Relaxed structures from a DFT study of one Na atom on free-standing pristine monolayer h-BN

They can include metastable forms and reference structures, such as a clean host or a free molecule. Learned potentials proposed many of the starting structures, and made any amorphous part.

A slab (B36N36Na, net moment 1 μB), relaxed in r2SCAN+rVV10:
73
Lattice="14.9964 0 0 -7.4982 12.9873 0 0 0 14" pbc="T T F"
N 1.251 0.73 5.163
N 3.75 0.73 5.177
N 6.25 0.73 5.183
N 8.749 0.73 5.181
N 11.248 0.73 5.172
N 13.748 0.73 5.159
B 0.001 1.452 5.164
B 2.501 1.452 5.173
B 5 1.451 5.182
B 7.499 1.451 5.183
B 9.998 1.452 5.179
B 12.497 1.452 5.169
N 0.001 2.894 5.172
N 2.501 2.894 5.178
N 5 2.894 5.183
N 7.499 2.894 5.184
N 9.999 2.894 5.181
N 12.498 2.894 5.175
B -1.249 3.616 5.176
B 1.251 3.616 5.178
B 3.75 3.616 5.182
B 6.25 3.616 5.184
B 8.749 3.616 5.183
B 11.248 3.616 5.18
N -1.249 5.059 5.181
N 1.251 5.059 5.182
N 3.75 5.059 5.184
N 6.25 5.059 5.184
N 8.749 5.059 5.184
N 11.248 5.059 5.182
B -2.498 5.78 5.182
B 0.001 5.78 5.182
B 2.501 5.78 5.183
B 5 5.78 5.184
B 7.499 5.78 5.183
B 9.999 5.78 5.183
N -2.498 7.223 5.183
N 0.001 7.223 5.184
N 2.501 7.223 5.183
N 5 7.223 5.181
N 7.499 7.223 5.18
N 9.999 7.223 5.181
B -3.748 7.945 5.181
B -1.249 7.945 5.183
B 1.251 7.945 5.183
B 3.75 7.945 5.181
B 6.25 7.944 5.178
B 8.749 7.944 5.178
N -3.748 9.388 5.179
N -1.249 9.388 5.183
N 1.251 9.388 5.182
N 3.75 9.388 5.177
N 6.25 9.388 5.17
N 8.749 9.388 5.171
B -4.998 10.109 5.173
B -2.498 10.109 5.181
B 0.001 10.109 5.183
B 2.5 10.109 5.179
B 5 10.109 5.17
B 7.499 10.108 5.165
N -4.998 11.552 5.167
N -2.498 11.553 5.18
N 0.001 11.552 5.182
N 2.5 11.553 5.177
N 5 11.552 5.163
N 7.499 11.552 5.157
B -6.246 12.274 5.16
B -3.748 12.274 5.175
B -1.249 12.274 5.182
B 1.251 12.274 5.18
B 3.75 12.274 5.171
B 6.249 12.274 5.157
Na 7.324 12.404 8.843

A slab (B36N36Na, net moment 1 μB), relaxed in r2SCAN+rVV10:
73
Lattice="14.9964 0 0 -7.4982 12.9873 0 0 0 14" pbc="T T F"
N 1.25 0.703 5.199
N 3.749 0.703 5.209
N 6.249 0.703 5.21
N 8.748 0.703 5.201
N 11.248 0.703 5.186
N 13.747 0.703 5.185
B 0.001 1.424 5.191
B 2.5 1.425 5.204
B 4.999 1.425 5.21
B 7.498 1.425 5.206
B 9.997 1.424 5.192
B 12.497 1.423 5.181
N 0 2.868 5.189
N 2.5 2.868 5.204
N 4.999 2.868 5.209
N 7.499 2.868 5.205
N 9.998 2.868 5.19
N 12.497 2.868 5.181
B -1.248 3.59 5.186
B 1.251 3.589 5.199
B 3.75 3.589 5.208
B 6.249 3.589 5.209
B 8.748 3.589 5.201
B 11.246 3.59 5.185
N -1.249 5.032 5.194
N 1.25 5.032 5.204
N 3.75 5.032 5.21
N 6.249 5.032 5.211
N 8.748 5.032 5.205
N 11.248 5.032 5.193
B -2.499 5.754 5.198
B 0.001 5.754 5.203
B 2.5 5.754 5.209
B 4.999 5.754 5.212
B 7.498 5.754 5.21
B 9.997 5.754 5.203
N -2.499 7.196 5.207
N 0 7.197 5.209
N 2.5 7.197 5.211
N 4.999 7.197 5.212
N 7.499 7.197 5.211
N 9.998 7.197 5.209
B -3.749 7.918 5.21
B -1.249 7.918 5.21
B 1.25 7.918 5.211
B 3.75 7.918 5.211
B 6.249 7.918 5.211
B 8.748 7.918 5.211
N -3.749 9.361 5.213
N -1.249 9.361 5.214
N 1.25 9.361 5.212
N 3.749 9.361 5.209
N 6.249 9.361 5.208
N 8.748 9.361 5.211
B -4.999 10.083 5.212
B -2.499 10.083 5.214
B 0 10.083 5.213
B 2.5 10.082 5.208
B 4.999 10.082 5.205
B 7.499 10.082 5.207
N -4.999 11.526 5.209
N -2.499 11.526 5.213
N 0 11.526 5.211
N 2.5 11.526 5.203
N 4.999 11.525 5.198
N 7.499 11.526 5.202
B -6.248 12.247 5.204
B -3.749 12.247 5.211
B -1.249 12.247 5.212
B 1.25 12.247 5.205
B 3.749 12.246 5.196
B 6.249 12.246 5.195
Na 12.327 2.806 8.819

A slab (B36N36Na, net moment 1 μB), relaxed in r2SCAN+rVV10:
73
Lattice="14.9964 0 0 -7.4982 12.9873 0 0 0 14" pbc="T T F"
N 1.249 0.722 5.188
N 3.748 0.722 5.196
N 6.247 0.722 5.209
N 8.747 0.722 5.213
N 11.246 0.722 5.208
N 13.746 0.722 5.194
B -0.002 1.444 5.189
B 2.5 1.444 5.19
B 4.998 1.444 5.204
B 7.497 1.443 5.212
B 9.996 1.443 5.212
B 12.495 1.444 5.203
N -0.001 2.886 5.194
N 2.498 2.886 5.195
N 4.998 2.886 5.206
N 7.497 2.886 5.212
N 9.997 2.886 5.212
N 12.496 2.886 5.205
B -1.251 3.608 5.203
B 1.249 3.608 5.198
B 3.749 3.608 5.204
B 6.248 3.608 5.211
B 8.747 3.608 5.213
B 11.246 3.608 5.21
N -1.251 5.051 5.208
N 1.249 5.051 5.206
N 3.748 5.051 5.209
N 6.248 5.051 5.212
N 8.747 5.051 5.214
N 11.246 5.051 5.212
B -2.501 5.772 5.211
B -0.001 5.772 5.209
B 2.499 5.772 5.209
B 4.998 5.772 5.212
B 7.497 5.772 5.213
B 9.997 5.772 5.213
N -2.501 7.215 5.213
N -0.001 7.215 5.213
N 2.498 7.215 5.213
N 4.998 7.215 5.213
N 7.497 7.215 5.212
N 9.997 7.215 5.212
B -3.75 7.937 5.212
B -1.251 7.937 5.213
B 1.249 7.937 5.214
B 3.748 7.937 5.213
B 6.248 7.937 5.212
B 8.747 7.936 5.211
N -3.75 9.38 5.209
N -1.251 9.38 5.213
N 1.249 9.38 5.214
N 3.748 9.38 5.213
N 6.248 9.38 5.209
N 8.747 9.38 5.206
B -5 10.101 5.204
B -2.5 10.101 5.21
B -0.001 10.101 5.214
B 2.498 10.101 5.214
B 4.998 10.101 5.21
B 7.497 10.101 5.204
N -5 11.544 5.196
N -2.501 11.544 5.207
N -0.001 11.544 5.213
N 2.498 11.544 5.213
N 4.998 11.544 5.206
N 7.497 11.544 5.195
B -6.25 12.264 5.19
B -3.75 12.266 5.199
B -1.251 12.266 5.21
B 1.249 12.266 5.213
B 3.748 12.266 5.209
B 6.247 12.266 5.198
Na 1.229 0.719 8.812

A slab (B36N36Na, net moment 1 μB), relaxed in r2SCAN+rVV10:
73
Lattice="14.9964 0 0 -7.4982 12.9873 0 0 0 14" pbc="T T F"
N 1.24 0.715 5.163
N 3.74 0.715 5.171
N 6.239 0.715 5.186
N 8.739 0.715 5.19
N 11.238 0.715 5.185
N 13.737 0.715 5.171
B -0.01 1.437 5.164
B 2.491 1.437 5.164
B 4.99 1.437 5.18
B 7.489 1.437 5.189
B 9.988 1.437 5.189
B 12.487 1.437 5.179
N -0.009 2.88 5.166
N 2.49 2.88 5.167
N 4.99 2.88 5.181
N 7.489 2.88 5.189
N 9.988 2.88 5.189
N 12.488 2.88 5.181
B -1.26 3.602 5.177
B 1.241 3.602 5.169
B 3.741 3.602 5.177
B 6.239 3.601 5.187
B 8.739 3.601 5.19
B 11.238 3.601 5.187
N -1.259 5.044 5.183
N 1.24 5.044 5.178
N 3.74 5.044 5.183
N 6.239 5.044 5.189
N 8.739 5.044 5.191
N 11.238 5.044 5.189
B -2.509 5.766 5.188
B -0.009 5.766 5.183
B 2.49 5.766 5.183
B 4.99 5.766 5.188
B 7.489 5.766 5.191
B 9.988 5.766 5.191
N -2.509 7.209 5.19
N -0.009 7.209 5.189
N 2.49 7.209 5.189
N 4.99 7.209 5.19
N 7.489 7.209 5.191
N 9.988 7.209 5.191
B -3.758 7.93 5.19
B -1.259 7.93 5.19
B 1.24 7.93 5.19
B 3.74 7.93 5.19
B 6.239 7.93 5.19
B 8.739 7.93 5.19
N -3.758 9.373 5.188
N -1.259 9.373 5.191
N 1.24 9.373 5.191
N 3.74 9.373 5.191
N 6.239 9.373 5.188
N 8.739 9.373 5.187
B -5.008 10.094 5.185
B -2.509 10.095 5.188
B -0.009 10.095 5.191
B 2.49 10.095 5.191
B 4.99 10.095 5.188
B 7.489 10.094 5.185
N -5.008 11.538 5.177
N -2.509 11.538 5.185
N -0.009 11.538 5.19
N 2.49 11.538 5.19
N 4.99 11.538 5.185
N 7.489 11.538 5.177
B -6.258 12.258 5.172
B -3.758 12.259 5.178
B -1.259 12.259 5.187
B 1.24 12.259 5.19
B 3.74 12.259 5.187
B 6.239 12.259 5.178
Na 1.196 1.559 8.837

A slab (B36N36Na, net moment 1 μB), relaxed in r2SCAN+rVV10:
73
Lattice="14.9964 0 0 -7.4982 12.9873 0 0 0 14" pbc="T T F"
Na 0.117 2.967 5.19
N 1.23 0.71 8.801
N 3.729 0.711 8.793
N 6.228 0.711 8.786
N 8.728 0.711 8.785
N 11.227 0.711 8.79
N 13.727 0.71 8.8
B -0.02 1.43 8.806
B 2.48 1.432 8.8
B 4.979 1.432 8.79
B 7.478 1.432 8.786
B 9.977 1.432 8.788
B 12.476 1.432 8.797
N -0.02 2.875 8.809
N 2.479 2.875 8.805
N 4.979 2.875 8.794
N 7.478 2.875 8.789
N 9.977 2.875 8.79
N 12.477 2.875 8.801
B -1.271 3.597 8.807
B 1.231 3.597 8.81
B 3.73 3.597 8.798
B 6.229 3.597 8.791
B 8.728 3.597 8.79
B 11.226 3.597 8.795
N -1.27 5.04 8.802
N 1.23 5.04 8.805
N 3.729 5.04 8.796
N 6.228 5.04 8.791
N 8.728 5.04 8.79
N 11.227 5.04 8.793
B -2.52 5.762 8.794
B -0.02 5.762 8.799
B 2.48 5.762 8.797
B 4.979 5.761 8.792
B 7.478 5.761 8.79
B 9.977 5.761 8.79
N -2.52 7.204 8.789
N -0.02 7.204 8.791
N 2.479 7.204 8.791
N 4.979 7.204 8.79
N 7.478 7.204 8.789
N 9.977 7.204 8.788
B -3.77 7.926 8.786
B -1.27 7.926 8.787
B 1.23 7.926 8.788
B 3.729 7.926 8.788
B 6.228 7.926 8.788
B 8.728 7.926 8.788
N -3.769 9.369 8.784
N -1.27 9.369 8.783
N 1.229 9.369 8.783
N 3.729 9.369 8.785
N 6.228 9.369 8.787
N 8.728 9.369 8.787
B -5.019 10.09 8.786
B -2.52 10.09 8.783
B -0.02 10.09 8.782
B 2.479 10.09 8.783
B 4.979 10.09 8.786
B 7.478 10.09 8.788
N -5.019 11.533 8.788
N -2.52 11.533 8.784
N -0.02 11.533 8.781
N 2.479 11.533 8.783
N 4.979 11.533 8.788
N 7.478 11.533 8.791
B -6.269 12.254 8.793
B -3.769 12.255 8.788
B -1.27 12.255 8.783
B 1.229 12.255 8.783
B 3.729 12.255 8.787
B 6.228 12.254 8.792
